Relaxed structures from a DFT study of interstitial B at the Frank partial of interstitial type in Si (Fd-3m)

They can include metastable forms and reference structures, such as a clean host or a free molecule. Learned potentials proposed many of the starting structures, and made any amorphous part.

The defect in the dipole's cell (BSi624, charge +1), relaxed in r2SCAN:
625
Lattice="20.0514 -20.3168 -0.0005 20.2121 20.3168 -0.0013 0 0 15.3992" pbc="T T T"
Si 25.356 -12.391 0.02
Si 18.646 -9.759 0.019
Si 14.114 -9.169 0.005
Si 20.894 -9.009 0.039
Si 14.131 -6.776 0.043
Si 25.558 6.788 0.042
Si 18.793 9.027 0.035
Si 25.577 9.18 0.003
Si 21.043 9.773 0.016
Si 14.335 12.41 0.009
Si 25.37 -10.048 0.057
Si 27.654 -9.518 0.099
Si 27.65 -7.136 0.112
Si 20.917 -6.658 0.078
Si 29.913 -6.554 0.119
Si 23.196 -5.969 0.097
Si 16.365 -5.9 0.067
Si 23.237 -3.593 0.136
Si 16.377 -3.519 0.118
Si 11.796 -2.814 0.121
Si 18.654 -2.737 0.127
Si 21.031 2.754 0.127
Si 27.894 2.826 0.119
Si 23.309 3.534 0.116
Si 16.448 3.608 0.139
Si 23.324 5.915 0.066
Si 16.491 5.986 0.098
Si 9.775 6.564 0.13
Si 18.769 6.675 0.076
Si 12.039 7.145 0.115
Si 12.037 9.527 0.094
Si 14.318 10.065 0.053
Si 29.935 -4.158 0.159
Si 25.522 -2.883 0.16
Si 18.706 -0.365 0.19
Si 20.981 0.381 0.189
Si 14.162 2.897 0.167
Si 9.756 4.167 0.177
Si 25.516 -0.462 0.277
Si 14.173 0.474 0.279
Si 11.913 -0.295 0.426
Si 27.775 0.311 0.423
Si 8.29 -1.342 1.474
Si 31.397 1.348 1.469
Si 6.001 -1.136 1.601
Si 33.741 -1.114 1.641
Si 33.681 1.146 1.61
Si 35.847 -1.947 1.746
Si 5.953 1.126 1.659
Si 3.844 1.955 1.743
Si 37.813 1.984 1.741
Si 22.087 18.351 1.736
Si 19.747 -19.145 1.758
Si 17.562 -15.992 1.84
Si 6.383 -4.77 1.841
Si 8.501 -3.637 1.841
Si 31.19 3.645 1.839
Si 33.309 4.777 1.842
Si 22.132 16.009 1.836
Si 19.941 19.161 1.754
Si 24.116 -16.061 1.871
Si 19.758 -15.203 1.857
Si 26.44 -13.251 1.944
Si 13.081 -13.213 1.87
Si 19.753 -12.872 1.9
Si 15.263 -12.234 1.89
Si 21.987 -12.144 1.92
Si 15.27 -9.876 1.927
Si 10.81 -9.583 1.893
Si 17.498 -9.019 1.948
Si 10.855 -7.202 1.889
Si 33.338 -4.729 1.871
Si 35.633 -4.245 1.863
Si 6.36 4.74 1.899
Si 28.84 7.204 1.888
Si 22.19 9.034 1.945
Si 28.887 9.585 1.892
Si 24.419 9.889 1.925
Si 17.704 12.157 1.916
Si 24.427 12.247 1.887
Si 19.938 12.886 1.896
Si 26.611 13.221 1.867
Si 13.249 13.262 1.936
Si 19.938 15.216 1.852
Si 28.736 -10.439 2.027
Si 22.006 -9.809 1.961
Si 24.281 -9.183 1.984
Si 31 -7.499 2.021
Si 24.3 -6.819 2.018
Si 17.514 -6.657 1.989
Si 26.58 -6.203 2.04
Si 12.975 -6.035 1.972
Si 19.776 -5.882 2.006
Si 12.964 -3.597 2.036
Si 19.806 -3.518 2.048
Si 24.463 2.751 2.049
Si 19.878 3.534 2.048
Si 26.723 3.611 2.031
Si 19.91 5.899 2.006
Si 26.716 6.048 1.971
Si 13.105 6.211 2.044
Si 22.173 6.672 1.987
Si 15.384 6.834 2.02
Si 8.691 7.498 2.04
Si 15.406 9.199 1.982
Si 17.682 9.823 1.959
Si 10.953 10.44 2.023
Si 26.61 -3.795 2.073
Si 28.888 -3.155 2.114
Si 22.093 -2.786 2.063
Si 15.224 -2.736 2.05
Si 22.118 -0.409 2.122
Si 17.568 0.424 2.123
Si 17.591 2.801 2.066
Si 10.79 3.158 2.136
Si 13.068 3.803 2.082
Si 15.301 -0.34 2.177
Si 24.383 0.355 2.17
Si 28.813 -0.718 2.419
Si 10.875 0.718 2.425
Si 8.824 -0.071 3.334
Si 30.861 0.077 3.335
Si 5.027 -1.927 3.551
Si 32.544 -1.588 3.612
Si 7.154 1.596 3.578
Si 34.651 1.932 3.564
Si 20.761 -18.343 3.687
Si 2.87 -1.159 3.658
Si 36.847 -1.136 3.665
Si 2.846 1.155 3.668
Si 36.81 1.174 3.657
Si 18.931 18.356 3.686
Si 20.83 -16.001 3.779
Si 23.047 -15.263 3.8
Si 16.468 -15.23 3.771
Si 16.428 -12.908 3.811
Si 23.075 -12.949 3.843
Si 18.642 -12.101 3.829
Si 11.955 -10.24 3.821
Si 9.706 -6.545 3.803
Si 5.181 -4.217 3.757
Si 9.725 -4.153 3.788
Si 32.234 -3.883 3.798
Si 7.444 3.882 3.82
Si 29.966 4.16 3.787
Si 34.512 4.224 3.759
Si 29.989 6.553 3.806
Si 32.125 7.71 3.801
Si 27.739 10.244 3.817
Si 21.048 12.114 3.826
Si 27.783 12.609 3.796
Si 23.261 12.921 3.809
Si 16.616 12.961 3.839
Si 23.224 15.243 3.768
Si 16.65 15.273 3.789
Si 18.864 16.014 3.773
Si 25.355 -12.394 3.87
Si 25.366 -10.051 3.907
Si 18.645 -9.76 3.869
Si 27.651 -9.524 3.949
Si 14.114 -9.168 3.856
Si 20.894 -9.011 3.889
Si 14.131 -6.775 3.894
Si 20.916 -6.66 3.928
Si 23.195 -5.971 3.946
Si 16.365 -5.9 3.918
Si 23.324 5.914 3.916
Si 16.491 5.985 3.947
Si 18.769 6.675 3.929
Si 25.558 6.788 3.891
Si 18.794 9.027 3.889
Si 25.577 9.18 3.852
Si 12.037 9.528 3.947
Si 21.043 9.773 3.867
Si 14.318 10.065 3.907
Si 14.335 12.411 3.865
Si 27.641 -7.144 3.96
Si 29.909 -6.585 3.961
Si 29.915 -4.197 3.986
Si 23.231 -3.596 3.986
Si 16.378 -3.519 3.968
Si 25.516 -2.885 4.005
Si 11.796 -2.814 3.971
Si 18.655 -2.737 3.977
Si 18.707 -0.364 4.042
Si 20.983 0.381 4.041
Si 21.031 2.753 3.977
Si 27.891 2.833 3.968
Si 14.162 2.897 4.016
Si 23.309 3.534 3.966
Si 16.448 3.608 3.988
Si 9.756 4.167 4.027
Si 9.775 6.565 3.98
Si 12.039 7.145 3.967
Si 25.506 -0.465 4.124
Si 14.172 0.475 4.129
Si 11.912 -0.295 4.275
Si 27.765 0.312 4.252
Si 8.3 -1.341 5.322
Si 31.38 1.359 5.317
Si 6.012 -1.136 5.449
Si 5.955 1.126 5.508
Si 33.674 1.168 5.486
Si 19.748 -19.146 5.607
Si 35.891 -1.947 5.61
Si 33.784 -1.093 5.564
Si 3.845 1.957 5.593
Si 37.817 1.986 5.587
Si 22.069 18.351 5.593
Si 19.916 19.159 5.622
Si 24.119 -16.059 5.721
Si 17.561 -15.993 5.692
Si 19.756 -15.202 5.709
Si 13.085 -13.215 5.725
Si 15.265 -12.234 5.742
Si 10.807 -9.579 5.743
Si 10.853 -7.198 5.739
Si 6.385 -4.77 5.691
Si 33.342 -4.715 5.728
Si 35.64 -4.241 5.713
Si 8.502 -3.637 5.69
Si 31.196 3.663 5.694
Si 6.363 4.741 5.749
Si 33.322 4.772 5.702
Si 28.839 7.205 5.741
Si 28.886 9.587 5.742
Si 24.429 12.246 5.737
Si 19.937 12.887 5.748
Si 26.612 13.221 5.716
Si 19.935 15.218 5.706
Si 22.129 16.01 5.687
Si 26.442 -13.249 5.795
Si 19.752 -12.872 5.75
Si 21.987 -12.144 5.771
Si 15.271 -9.876 5.778
Si 22.005 -9.809 5.812
Si 24.281 -9.184 5.834
Si 17.499 -9.02 5.798
Si 17.515 -6.657 5.839
Si 12.974 -6.034 5.822
Si 26.715 6.048 5.82
Si 22.173 6.671 5.837
Si 22.191 9.033 5.795
Si 15.407 9.195 5.832
Si 17.68 9.829 5.812
Si 24.42 9.889 5.774
Si 17.701 12.166 5.774
Si 13.248 13.268 5.792
Si 28.738 -10.435 5.878
Si 31.001 -7.492 5.876
Si 24.296 -6.822 5.869
Si 26.578 -6.212 5.891
Si 19.777 -5.881 5.857
Si 26.568 -3.807 5.934
Si 12.964 -3.596 5.886
Si 19.806 -3.517 5.898
Si 22.094 -2.785 5.916
Si 15.224 -2.736 5.9
Si 17.591 2.801 5.916
Si 24.464 2.752 5.899
Si 19.878 3.533 5.898
Si 26.723 3.611 5.883
Si 13.068 3.803 5.932
Si 19.911 5.897 5.856
Si 13.105 6.211 5.895
Si 15.385 6.831 5.869
Si 8.693 7.5 5.891
Si 10.954 10.444 5.877
Si 28.866 -3.193 5.959
Si 22.123 -0.409 5.974
Si 15.301 -0.34 6.027
Si 17.567 0.424 5.973
Si 24.391 0.356 6.025
Si 10.79 3.158 5.986
Si 31.267 -2.011 6.065
Si 28.781 -0.72 6.256
Si 10.876 0.719 6.276
Si 8.825 -0.07 7.186
Si 30.872 0.149 7.224
Si 5.034 -1.928 7.396
Si 7.154 1.596 7.428
Si 20.762 -18.34 7.535
Si 2.88 -1.158 7.5
Si 2.846 1.155 7.517
Si 36.814 1.17 7.495
Si 34.643 1.9 7.462
Si 20.835 -15.998 7.628
Si 23.052 -15.258 7.649
Si 16.461 -15.242 7.626
Si 5.181 -4.217 7.606
Si 9.725 -4.152 7.638
Si 36.808 -1.141 7.576
Si 29.971 4.16 7.642
Si 34.507 4.197 7.627
Si 32.123 7.715 7.649
Si 27.783 12.611 7.646
Si 23.225 15.242 7.616
Si 18.857 16.015 7.626
Si 18.9 18.356 7.558
Si 16.426 -12.917 7.663
Si 23.081 -12.944 7.693
Si 25.362 -12.385 7.721
Si 18.639 -12.105 7.679
Si 11.953 -10.236 7.669
Si 18.644 -9.763 7.72
Si 14.114 -9.167 7.706
Si 20.893 -9.011 7.74
Si 14.13 -6.775 7.744
Si 9.705 -6.544 7.654
Si 32.278 -3.836 7.669
Si 32.885 -1.509 7.739
Si 7.445 3.882 7.67
Si 29.989 6.553 7.657
Si 25.558 6.787 7.742
Si 18.794 9.025 7.738
Si 25.577 9.18 7.702
Si 21.043 9.773 7.717
Si 27.738 10.246 7.667
Si 21.049 12.113 7.675
Si 14.338 12.405 7.713
Si 23.262 12.92 7.658
Si 16.611 12.979 7.696
Si 16.635 15.297 7.662
Si 25.376 -10.039 7.758
Si 27.663 -9.508 7.8
Si 27.658 -7.119 7.817
Si 20.916 -6.66 7.779
Si 29.931 -6.551 7.817
Si 23.196 -5.97 7.799
Si 16.365 -5.9 7.768
Si 23.23 -3.594 7.841
Si 16.377 -3.519 7.818
Si 11.796 -2.813 7.821
Si 18.655 -2.737 7.828
Si 21.031 2.753 7.827
Si 27.898 2.84 7.817
Si 23.309 3.534 7.816
Si 16.448 3.607 7.839
Si 23.324 5.914 7.765
Si 16.491 5.984 7.798
Si 9.775 6.565 7.831
Si 18.769 6.674 7.777
Si 12.039 7.146 7.817
Si 12.037 9.53 7.799
Si 14.32 10.061 7.753
Si 29.937 -4.137 7.889
Si 25.514 -2.883 7.875
Si 18.707 -0.365 7.891
Si 20.983 0.381 7.89
Si 14.162 2.897 7.866
Si 9.757 4.167 7.877
Si 25.535 -0.463 7.97
Si 14.172 0.474 7.979
Si 11.912 -0.295 8.126
Si 27.805 0.325 8.149
Si 8.297 -1.34 9.174
Si 6.009 -1.136 9.3
Si 33.736 0.915 9.329
Si 31.477 1.349 9.25
Si 5.954 1.126 9.358
Si 3.845 1.958 9.442
Si 37.812 1.976 9.439
Si 22.09 18.349 9.434
Si 19.748 -19.145 9.454
Si 17.567 -16 9.541
Si 6.385 -4.77 9.541
Si 8.502 -3.637 9.54
Si 35.62 -1.829 9.456
B 33.78 -1.071 9.464
Si 31.205 3.649 9.54
Si 33.312 4.785 9.545
Si 22.129 16.008 9.535
Si 19.945 19.162 9.456
Si 24.119 -16.059 9.571
Si 19.759 -15.203 9.557
Si 13.081 -13.207 9.572
Si 26.443 -13.248 9.645
Si 19.754 -12.872 9.6
Si 15.264 -12.234 9.591
Si 21.989 -12.142 9.621
Si 15.271 -9.876 9.627
Si 10.807 -9.579 9.593
Si 17.498 -9.019 9.648
Si 10.854 -7.199 9.589
Si 33.352 -4.731 9.622
Si 35.619 -4.161 9.566
Si 6.363 4.742 9.599
Si 28.838 7.208 9.59
Si 22.191 9.033 9.645
Si 28.886 9.588 9.591
Si 24.42 9.888 9.624
Si 17.702 12.162 9.618
Si 24.429 12.246 9.586
Si 19.938 12.886 9.596
Si 26.612 13.221 9.566
Si 13.249 13.26 9.631
Si 19.935 15.216 9.553
Si 28.74 -10.433 9.729
Si 22.009 -9.807 9.661
Si 24.285 -9.178 9.685
Si 31.001 -7.481 9.738
Si 24.306 -6.815 9.72
Si 17.514 -6.657 9.689
Si 26.587 -6.194 9.747
Si 12.974 -6.034 9.672
Si 19.776 -5.881 9.707
Si 12.964 -3.596 9.736
Si 19.805 -3.517 9.749
Si 15.224 -2.736 9.75
Si 24.466 2.752 9.747
Si 19.879 3.533 9.748
Si 26.725 3.611 9.737
Si 19.911 5.897 9.705
Si 26.716 6.048 9.67
Si 13.105 6.211 9.745
Si 22.173 6.671 9.687
Si 15.384 6.832 9.719
Si 8.694 7.503 9.74
Si 15.407 9.196 9.682
Si 17.681 9.826 9.659
Si 10.953 10.452 9.726
Si 26.615 -3.789 9.783
Si 28.89 -3.128 9.843
Si 22.092 -2.785 9.769
Si 22.129 -0.409 9.818
Si 17.567 0.424 9.823
Si 17.591 2.801 9.766
Si 10.79 3.158 9.836
Si 13.068 3.803 9.782
Si 15.301 -0.34 9.877
Si 24.401 0.356 9.871
Si 28.837 -0.697 10.146
Si 10.875 0.719 10.126
Si 8.825 -0.07 11.036
Si 32.686 -1.536 11.097
Si 30.902 0.034 11.055
Si 5.033 -1.928 11.248
Si 34.655 1.903 11.232
Si 36.809 -1.144 11.337
Si 7.153 1.597 11.278
Si 20.76 -18.341 11.384
Si 2.878 -1.158 11.351
Si 2.845 1.155 11.366
Si 36.818 1.167 11.361
Si 34.51 4.196 11.446
Si 18.901 18.355 11.362
Si 20.834 -15.999 11.478
Si 23.05 -15.259 11.499
Si 16.462 -15.24 11.467
Si 16.427 -12.916 11.511
Si 23.08 -12.945 11.542
Si 18.64 -12.103 11.528
Si 11.953 -10.237 11.52
Si 9.705 -6.544 11.504
Si 5.181 -4.217 11.456
Si 9.725 -4.153 11.488
Si 32.273 -3.8 11.497
Si 7.445 3.883 11.52
Si 29.968 4.156 11.488
Si 29.989 6.549 11.502
Si 32.121 7.715 11.499
Si 27.738 10.245 11.517
Si 21.049 12.113 11.525
Si 27.783 12.61 11.496
Si 23.261 12.92 11.507
Si 16.609 12.982 11.53
Si 23.225 15.241 11.465
Si 16.634 15.301 11.483
Si 18.857 16.016 11.47
Si 25.36 -12.386 11.57
Si 25.376 -10.041 11.607
Si 18.645 -9.762 11.569
Si 27.661 -9.507 11.65
Si 14.113 -9.168 11.555
Si 20.894 -9.01 11.589
Si 14.13 -6.775 11.593
Si 20.918 -6.659 11.628
Si 23.197 -5.968 11.648
Si 16.364 -5.9 11.617
Si 23.324 5.914 11.615
Si 16.491 5.984 11.647
Si 18.769 6.674 11.627
Si 25.558 6.787 11.592
Si 18.794 9.025 11.586
Si 25.577 9.18 11.552
Si 12.036 9.532 11.647
Si 21.043 9.773 11.566
Si 14.319 10.064 11.602
Si 14.335 12.41 11.564
Si 27.662 -7.121 11.666
Si 29.928 -6.529 11.675
Si 29.962 -4.125 11.717
Si 23.238 -3.592 11.688
Si 16.377 -3.519 11.668
Si 25.524 -2.88 11.717
Si 11.796 -2.814 11.671
Si 18.654 -2.737 11.678
Si 18.71 -0.364 11.739
Si 20.987 0.381 11.737
Si 21.033 2.753 11.676
Si 27.894 2.829 11.671
Si 14.162 2.896 11.716
Si 23.311 3.533 11.666
Si 16.448 3.607 11.688
Si 9.757 4.167 11.726
Si 9.775 6.566 11.68
Si 12.039 7.148 11.666
Si 25.521 -0.459 11.827
Si 14.172 0.474 11.829
Si 11.911 -0.295 11.976
Si 27.777 0.318 11.981
Si 8.299 -1.341 13.024
Si 31.408 1.339 13.027
Si 6.011 -1.136 13.15
Si 33.74 -1.124 13.153
Si 5.952 1.126 13.208
Si 33.694 1.137 13.156
Si 19.749 -19.147 13.304
Si 35.854 -1.931 13.293
Si 3.843 1.957 13.292
Si 37.819 1.984 13.291
Si 22.07 18.351 13.278
Si 19.917 19.158 13.289
Si 24.119 -16.06 13.421
Si 17.561 -15.993 13.389
Si 19.756 -15.201 13.406
Si 13.083 -13.221 13.416
Si 19.753 -12.871 13.449
Si 15.263 -12.236 13.438
Si 10.807 -9.579 13.443
Si 10.853 -7.199 13.439
Si 6.385 -4.77 13.391
Si 33.336 -4.71 13.423
Si 35.632 -4.231 13.418
Si 8.502 -3.637 13.39
Si 31.193 3.637 13.386
Si 6.362 4.742 13.448
Si 33.312 4.767 13.383
Si 28.839 7.205 13.437
Si 28.886 9.585 13.44
Si 24.429 12.246 13.436
Si 19.936 12.888 13.444
Si 26.612 13.22 13.417
Si 19.935 15.218 13.4
Si 22.129 16.01 13.383
Si 26.442 -13.249 13.494
Si 21.988 -12.142 13.47
Si 15.27 -9.878 13.476
Si 22.008 -9.807 13.51
Si 24.284 -9.179 13.534
Si 17.498 -9.02 13.497
Si 17.514 -6.658 13.538
Si 12.974 -6.034 13.522
Si 26.716 6.047 13.521
Si 22.174 6.671 13.536
Si 22.191 9.033 13.495
Si 15.407 9.197 13.53
Si 17.68 9.829 13.505
Si 24.42 9.888 13.474
Si 17.7 12.167 13.459
Si 13.251 13.278 13.482
Si 28.74 -10.434 13.577
Si 31.003 -7.483 13.58
Si 24.305 -6.816 13.568
Si 26.585 -6.195 13.592
Si 19.777 -5.881 13.556
Si 26.623 -3.789 13.628
Si 12.963 -3.596 13.585
Si 19.807 -3.517 13.597
Si 22.094 -2.785 13.615
Si 15.223 -2.736 13.6
Si 17.592 2.801 13.616
Si 24.465 2.751 13.598
Si 19.879 3.533 13.597
Si 26.724 3.611 13.585
Si 13.068 3.803 13.631
Si 19.911 5.897 13.555
Si 13.105 6.211 13.594
Si 15.384 6.833 13.568
Si 8.693 7.502 13.589
Si 10.954 10.453 13.574
Si 28.9 -3.137 13.674
Si 22.123 -0.409 13.672
Si 15.302 -0.34 13.725
Si 17.569 0.424 13.672
Si 24.389 0.356 13.724
Si 10.79 3.158 13.686
Si 28.815 -0.702 13.975
Si 10.875 0.718 13.976
Si 8.824 -0.071 14.886
Si 30.867 0.076 14.886
Si 5.027 -1.927 15.094
Si 32.538 -1.588 15.094
Si 7.153 1.596 15.127
Si 34.661 1.935 15.104
Si 20.759 -18.343 15.235
Si 2.87 -1.159 15.194
Si 36.845 -1.138 15.221
Si 2.844 1.154 15.217
Si 36.816 1.173 15.206
Si 18.929 18.356 15.233
Si 20.831 -16.001 15.326
Si 23.047 -15.262 15.348
Si 16.466 -15.229 15.32
Si 5.18 -4.216 15.305
Si 9.725 -4.153 15.339
Si 32.245 -3.87 15.35
Si 29.967 4.157 15.333
Si 34.511 4.224 15.306
Si 32.124 7.709 15.344
Si 27.783 12.609 15.346
Si 23.224 15.243 15.314
Si 16.649 15.275 15.34
Si 18.863 16.014 15.323
Si 16.429 -12.908 15.36
Si 23.076 -12.948 15.392
Si 18.642 -12.1 15.378
Si 11.955 -10.241 15.367
Si 9.706 -6.545 15.355
Si 7.444 3.882 15.37
Si 29.989 6.549 15.352
Si 27.739 10.243 15.367
Si 21.047 12.114 15.373
Si 23.26 12.921 15.356
Si 16.614 12.963 15.387
